Relaxed structures from a DFT study of SiH2(NHtBu)2 adsorbed on Ge(100)-(2×1), with one Cl on each dimer atom

They can include metastable forms and reference structures, such as a clean host or a free molecule. Learned potentials proposed many of the starting structures, and made any amorphous part.

A slab (C8Cl16Ge112H54N2Si), relaxed in r2SCAN+rVV10 with the first 64 atoms held:
193
Lattice="15.9997 0 0 0 15.9997 0 0 0 35" pbc="T T F"
H 0.803 2 5
H 3.197 2 5
H 4.803 2 5
H 7.197 2 5
H 8.803 2 5
H 11.197 2 5
H 12.803 2 5
H 15.196 2 5
H 0.801 6 5.005
H 3.199 6 5.005
H 4.801 6 5.005
H 7.199 6 5.005
H 8.8 6 5.005
H 11.199 6 5.005
H 12.8 6 5.005
H 15.199 6 5.005
H 0.803 10 5
H 3.197 10 5
H 4.803 10 5
H 7.197 10 5
H 8.803 10 5
H 11.197 10 5
H 12.803 10 5
H 15.196 10 5
H 0.801 14 5.005
H 3.199 14 5.005
H 4.801 14 5.005
H 7.199 14 5.005
H 8.8 14 5.005
H 11.199 14 5.005
H 12.8 14 5.005
H 15.199 14 5.005
Ge 2 2 5.937
Ge 6 2 5.937
Ge 10 2 5.937
Ge 14 2 5.937
Ge 2 6 5.937
Ge 6 6 5.937
Ge 10 6 5.937
Ge 14 6 5.937
Ge 2 10 5.937
Ge 6 10 5.937
Ge 10 10 5.937
Ge 14 10 5.937
Ge 2 14 5.937
Ge 6 14 5.937
Ge 10 14 5.937
Ge 14 14 5.937
Ge 2 0 7.351
Ge 6 0 7.351
Ge 10 0 7.351
Ge 14 0 7.351
Ge 2 4 7.351
Ge 6 4 7.351
Ge 10 4 7.351
Ge 14 4 7.351
Ge 2 8 7.351
Ge 6 8 7.351
Ge 10 8 7.351
Ge 14 8 7.351
Ge 2 12 7.351
Ge 6 12 7.351
Ge 10 12 7.351
Ge 14 12 7.351
Ge 0.001 0.027 8.759
Ge 4 0.028 8.76
Ge 8 0.027 8.759
Ge 12 0.027 8.759
Ge 0.001 3.972 8.759
Ge 4 3.973 8.76
Ge 8 3.973 8.759
Ge 12 3.973 8.759
Ge 0.001 8.029 8.758
Ge 4 8.027 8.76
Ge 8 8.027 8.759
Ge 12 8.028 8.759
Ge 0.001 11.973 8.759
Ge 4 11.973 8.76
Ge 8 11.973 8.759
Ge 12 11.973 8.759
Ge 0.004 6.001 10.093
Ge 4.001 6 10.098
Ge 8 6 10.096
Ge 12 6.001 10.094
Ge 0.001 14 10.096
Ge 4 14 10.098
Ge 7.999 14 10.096
Ge 12 14 10.097
Ge 0.001 2 10.244
Ge 4.001 2.001 10.247
Ge 7.999 2 10.245
Ge 11.999 2 10.244
Ge 0.001 10.001 10.245
Ge 4 10.001 10.246
Ge 8 10 10.245
Ge 12 10.001 10.245
Ge 2 6.002 11.474
Ge 6.001 5.999 11.475
Ge 10 6.001 11.471
Ge 14.003 6.002 11.465
Ge 1.999 14.001 11.473
Ge 6 14 11.473
Ge 9.999 13.999 11.472
Ge 14 14 11.472
Ge 2 2 11.702
Ge 6.001 2.001 11.704
Ge 9.999 2 11.701
Ge 14 1.998 11.698
Ge 2 10.001 11.704
Ge 6 10.001 11.702
Ge 10 10.001 11.701
Ge 14 10.001 11.7
Ge 2 4.089 13.015
Ge 6.001 4.09 13.022
Ge 9.998 4.09 13.013
Ge 13.996 4.091 13.003
Ge 1.999 7.913 13.019
Ge 5.999 7.912 13.015
Ge 10.001 7.912 13.014
Ge 13.999 7.911 13.009
Ge 1.999 12.091 13.017
Ge 6 12.09 13.017
Ge 9.999 12.089 13.016
Ge 14 12.09 13.015
Ge 1.999 15.911 13.017
Ge 6 15.911 13.017
Ge 9.999 15.91 13.014
Ge 13.999 15.91 13.014
Ge 3.998 4.741 14.274
Ge 8.004 4.744 14.275
Ge 12.001 4.739 14.262
Ge 15.994 4.744 14.258
Ge 4 7.263 14.273
Ge 8.001 7.266 14.269
Ge 12.002 7.26 14.266
Ge 15.996 7.263 14.271
Ge -0.001 12.741 14.274
Ge 4 12.74 14.272
Ge 8 12.741 14.273
Ge 12 12.738 14.27
Ge 4 15.261 14.272
Ge 8.001 15.262 14.272
Ge 11.999 15.259 14.268
Ge 15.998 15.263 14.273
Cl 3.998 0.001 16.292
Cl 8.006 0.008 16.29
Cl 12.008 -0.001 16.286
Cl 15.989 0.01 16.291
Cl 3.997 4.005 16.295
Cl 8.032 4.014 16.3
Cl 12.046 3.994 16.28
Cl 15.995 4.013 16.289
Cl 4.001 7.999 16.294
Cl 8.002 8.019 16.284
Cl 12.024 7.996 16.284
Cl 15.984 7.973 16.299
Cl 3.999 12.002 16.292
Cl 8.002 12.004 16.294
Cl 12 12.003 16.29
Cl 15.998 12 16.293
H 14.08 2.087 17.786
H 10.933 5.828 18.19
H 13.962 4.45 18.38
H 9.207 6.127 18.376
H 12.543 1.845 18.626
C 13.627 1.868 18.756
C 10.174 6.214 18.874
H 0.046 3.138 19.048
H 13.962 0.875 19.067
H 10.382 7.27 19.055
H 10.618 3.539 19.231
H 13.185 6.709 19.177
N 13.571 4.244 19.29
H 8.88 3.847 19.412
C 14.012 2.932 19.785
C 9.856 3.958 19.892
C 15.532 2.926 19.989
C 10.163 5.433 20.184
Si 13.043 5.622 20.178
H 15.878 1.954 20.352
H 15.821 3.691 20.712
H 8.1 5.915 20.657
H 9.847 3.377 20.818
N 11.466 5.582 20.847
H 12.237 2.63 20.995
C 13.321 2.628 21.112
C 9.09 6.006 21.108
H 9.287 7.059 21.313
H 13.881 5.893 21.379
H 13.631 1.647 21.474
H 11.415 5.392 21.837
H 13.589 3.364 21.875
H 9.074 5.468 22.061

A slab (C8Cl16Ge112H54N2Si), relaxed in r2SCAN+rVV10 with the first 64 atoms held:
193
Lattice="15.9997 0 0 0 15.9997 0 0 0 35" pbc="T T F"
H 0.803 2 5
H 3.197 2 5
H 4.803 2 5
H 7.197 2 5
H 8.803 2 5
H 11.197 2 5
H 12.803 2 5
H 15.196 2 5
H 0.801 6 5.005
H 3.199 6 5.005
H 4.801 6 5.005
H 7.199 6 5.005
H 8.8 6 5.005
H 11.199 6 5.005
H 12.8 6 5.005
H 15.199 6 5.005
H 0.803 10 5
H 3.197 10 5
H 4.803 10 5
H 7.197 10 5
H 8.803 10 5
H 11.197 10 5
H 12.803 10 5
H 15.196 10 5
H 0.801 14 5.005
H 3.199 14 5.005
H 4.801 14 5.005
H 7.199 14 5.005
H 8.8 14 5.005
H 11.199 14 5.005
H 12.8 14 5.005
H 15.199 14 5.005
Ge 2 2 5.937
Ge 6 2 5.937
Ge 10 2 5.937
Ge 14 2 5.937
Ge 2 6 5.937
Ge 6 6 5.937
Ge 10 6 5.937
Ge 14 6 5.937
Ge 2 10 5.937
Ge 6 10 5.937
Ge 10 10 5.937
Ge 14 10 5.937
Ge 2 14 5.937
Ge 6 14 5.937
Ge 10 14 5.937
Ge 14 14 5.937
Ge 2 0 7.351
Ge 6 0 7.351
Ge 10 0 7.351
Ge 14 0 7.351
Ge 2 4 7.351
Ge 6 4 7.351
Ge 10 4 7.351
Ge 14 4 7.351
Ge 2 8 7.351
Ge 6 8 7.351
Ge 10 8 7.351
Ge 14 8 7.351
Ge 2 12 7.351
Ge 6 12 7.351
Ge 10 12 7.351
Ge 14 12 7.351
Ge 0 0.026 8.759
Ge 3.999 0.026 8.758
Ge 8 0.026 8.758
Ge 12 0.026 8.759
Ge 0 3.973 8.76
Ge 4 3.972 8.759
Ge 8 3.973 8.759
Ge 12 3.972 8.759
Ge 0.001 8.028 8.76
Ge 3.999 8.029 8.758
Ge 8 8.028 8.759
Ge 12 8.028 8.759
Ge 0 11.972 8.761
Ge 4 11.973 8.76
Ge 8 11.972 8.76
Ge 12 11.972 8.76
Ge 0.001 6.001 10.097
Ge 3.996 6.002 10.092
Ge 8 6.002 10.095
Ge 12.001 6.001 10.095
Ge -0.001 13.999 10.098
Ge 4.001 14 10.098
Ge 8 13.999 10.097
Ge 12 13.999 10.097
Ge 0.001 1.999 10.245
Ge 3.998 1.998 10.244
Ge 7.999 1.998 10.243
Ge 12.001 1.998 10.244
Ge -0.001 9.998 10.249
Ge 3.999 10.001 10.246
Ge 8.001 9.999 10.248
Ge 12 10 10.247
Ge 2 5.999 11.475
Ge 5.995 6.006 11.465
Ge 10.002 6.002 11.47
Ge 14 6.002 11.472
Ge 2 13.999 11.473
Ge 6.002 14.002 11.475
Ge 10 13.999 11.473
Ge 13.999 14 11.475
Ge 2 1.999 11.702
Ge 5.998 1.995 11.697
Ge 9.999 1.994 11.697
Ge 14 1.996 11.7
Ge 2 9.998 11.704
Ge 5.999 10.002 11.702
Ge 10.002 9.999 11.706
Ge 13.998 9.998 11.707
Ge 2 4.087 13.018
Ge 5.991 4.089 12.996
Ge 10.001 4.084 13.004
Ge 14.002 4.087 13.007
Ge 2 7.909 13.019
Ge 5.997 7.912 13.015
Ge 10.003 7.909 13.021
Ge 13.996 7.908 13.023
Ge 2 12.088 13.016
Ge 6.001 12.09 13.017
Ge 10 12.09 13.018
Ge 13.998 12.09 13.018
Ge 1.999 15.909 13.016
Ge 6.002 15.911 13.021
Ge 10 15.908 13.016
Ge 13.998 15.91 13.02
Ge 7.992 4.739 14.237
Ge 4.003 4.736 14.271
Ge 12 4.723 14.262
Ge 15.998 4.736 14.271
Ge 11.998 7.245 14.281
Ge 0 7.257 14.273
Ge 4 7.257 14.275
Ge 7.998 7.255 14.264
Ge 0 12.739 14.272
Ge 4 12.738 14.271
Ge 8 12.741 14.274
Ge 11.999 12.742 14.275
Ge 0 15.26 14.273
Ge 3.998 15.258 14.271
Ge 8.004 15.263 14.28
Ge 11.997 15.264 14.28
Cl 0.001 -0.001 16.293
Cl 11.977 0.01 16.295
Cl 12.004 3.934 16.262
Cl 4.022 3.989 16.291
Cl 7.955 4.022 16.268
Cl 15.997 3.997 16.291
Cl 7.998 7.948 16.3
Cl 0.002 7.993 16.294
Cl 4.005 7.989 16.297
Cl 11.996 7.956 16.312
Cl 0.002 12 16.292
Cl 4.001 12.001 16.291
Cl 7.998 11.995 16.291
Cl 11.999 11.993 16.291
Cl 4.002 15.99 16.292
Cl 8.024 15.994 16.306
H 5.827 1.921 17.876
H 8.118 2.255 18.112
H 10.032 4.738 18.192
H 10.602 2.213 18.609
H 10.021 6.444 18.623
H 6.156 0.475 18.843
H 6.326 4.231 18.84
C 5.857 1.524 18.895
C 9.74 5.448 18.969
N 8.164 2.241 19.119
H 8.656 5.41 19.077
H 4.846 1.58 19.306
H 12.285 4.504 19.341
C 6.839 2.324 19.748
Si 9.728 2.373 19.807
C 6.367 3.781 19.835
H 12.255 6.225 19.761
C 11.957 5.227 20.092
H 5.37 3.845 20.279
C 10.438 5.135 20.288
H 7.057 4.363 20.449
N 10.066 3.783 20.732
H 9.994 1.292 20.791
H 12.478 5.006 21.026
H 7.243 0.691 21.115
H 10.262 7.156 21.065
C 6.911 1.729 21.153
C 9.993 6.138 21.352
H 8.912 6.088 21.493
H 5.929 1.766 21.627
H 10.421 3.59 21.659
H 7.606 2.293 21.78
H 10.473 5.922 22.311

A slab (Cl16Ge112H32), relaxed in r2SCAN+rVV10 with the first 64 atoms held:
160
Lattice="15.9997 0 0 0 15.9997 0 0 0 28" pbc="T T F"
H 0.803 2 5
H 3.197 2 5
H 4.803 2 5
H 7.197 2 5
H 8.803 2 5
H 11.197 2 5
H 12.803 2 5
H 15.196 2 5
H 0.801 6 5.005
H 3.199 6 5.005
H 4.801 6 5.005
H 7.199 6 5.005
H 8.8 6 5.005
H 11.199 6 5.005
H 12.8 6 5.005
H 15.199 6 5.005
H 0.803 10 5
H 3.197 10 5
H 4.803 10 5
H 7.197 10 5
H 8.803 10 5
H 11.197 10 5
H 12.803 10 5
H 15.196 10 5
H 0.801 14 5.005
H 3.199 14 5.005
H 4.801 14 5.005
H 7.199 14 5.005
H 8.8 14 5.005
H 11.199 14 5.005
H 12.8 14 5.005
H 15.199 14 5.005
Ge 2 2 5.937
Ge 6 2 5.937
Ge 10 2 5.937
Ge 14 2 5.937
Ge 2 6 5.937
Ge 6 6 5.937
Ge 10 6 5.937
Ge 14 6 5.937
Ge 2 10 5.937
Ge 6 10 5.937
Ge 10 10 5.937
Ge 14 10 5.937
Ge 2 14 5.937
Ge 6 14 5.937
Ge 10 14 5.937
Ge 14 14 5.937
Ge 2 0 7.351
Ge 6 0 7.351
Ge 10 0 7.351
Ge 14 0 7.351
Ge 2 4 7.351
Ge 6 4 7.351
Ge 10 4 7.351
Ge 14 4 7.351
Ge 2 8 7.351
Ge 6 8 7.351
Ge 10 8 7.351
Ge 14 8 7.351
Ge 2 12 7.351
Ge 6 12 7.351
Ge 10 12 7.351
Ge 14 12 7.351
Ge 0 0.028 8.759
Ge 4 0.027 8.758
Ge 8 0.027 8.759
Ge 12 0.028 8.759
Ge 0 3.972 8.759
Ge 4 3.972 8.758
Ge 8 3.972 8.758
Ge 12 3.972 8.759
Ge 0 8.027 8.759
Ge 4 8.027 8.759
Ge 8 8.027 8.759
Ge 12 8.027 8.759
Ge 0 11.972 8.759
Ge 4 11.972 8.758
Ge 8 11.972 8.759
Ge 12 11.972 8.759
Ge 0 6 10.095
Ge 4 6 10.095
Ge 8.001 6 10.095
Ge 12.001 6 10.095
Ge 0 14 10.095
Ge 4 14 10.095
Ge 8 14 10.095
Ge 12 14 10.095
Ge 0 2 10.245
Ge 4 2 10.244
Ge 8 2 10.244
Ge 12 2 10.245
Ge 0 10 10.245
Ge 4 10 10.244
Ge 8 10 10.245
Ge 12 10 10.245
Ge 2 5.999 11.47
Ge 6.001 6 11.469
Ge 10.001 5.999 11.47
Ge 14 5.999 11.472
Ge 2 13.999 11.47
Ge 6 13.999 11.469
Ge 10 13.999 11.47
Ge 14 14 11.47
Ge 2 2 11.7
Ge 6 1.999 11.699
Ge 10 2 11.7
Ge 14 2 11.701
Ge 2 9.999 11.7
Ge 6 10 11.7
Ge 10 9.999 11.7
Ge 14 9.999 11.701
Ge 1.999 4.089 13.013
Ge 5.999 4.089 13.011
Ge 9.999 4.089 13.013
Ge 13.999 4.089 13.015
Ge 1.999 7.91 13.013
Ge 6 7.91 13.013
Ge 10 7.91 13.013
Ge 13.999 7.91 13.015
Ge 2 12.089 13.012
Ge 6 12.089 13.012
Ge 10 12.089 13.013
Ge 14 12.089 13.013
Ge 2 15.91 13.013
Ge 6 15.91 13.012
Ge 10 15.91 13.013
Ge 14 15.91 13.014
Ge 0.001 4.739 14.269
Ge 4 4.739 14.267
Ge 7.998 4.738 14.267
Ge 11.999 4.739 14.27
Ge 0 7.259 14.269
Ge 3.999 7.26 14.268
Ge 7.999 7.26 14.268
Ge 11.999 7.26 14.27
Ge 0 12.739 14.267
Ge 4 12.739 14.267
Ge 8 12.738 14.267
Ge 12 12.739 14.268
Ge 0.001 15.259 14.268
Ge 4 15.259 14.268
Ge 8 15.259 14.268
Ge 12 15.26 14.269
Cl 12.001 -0.001 16.288
Cl 0.005 3.998 16.287
Cl 4.005 4.001 16.287
Cl 7.988 3.999 16.286
Cl 11.986 4.003 16.29
Cl 0.004 7.997 16.288
Cl 3.999 7.998 16.287
Cl 8.001 7.995 16.289
Cl 11.994 7.996 16.29
Cl 0 12 16.287
Cl 4.002 12 16.287
Cl 8 11.999 16.287
Cl 12 12 16.288
Cl 0.003 15.995 16.288
Cl 4 15.997 16.287
Cl 8 15.995 16.288
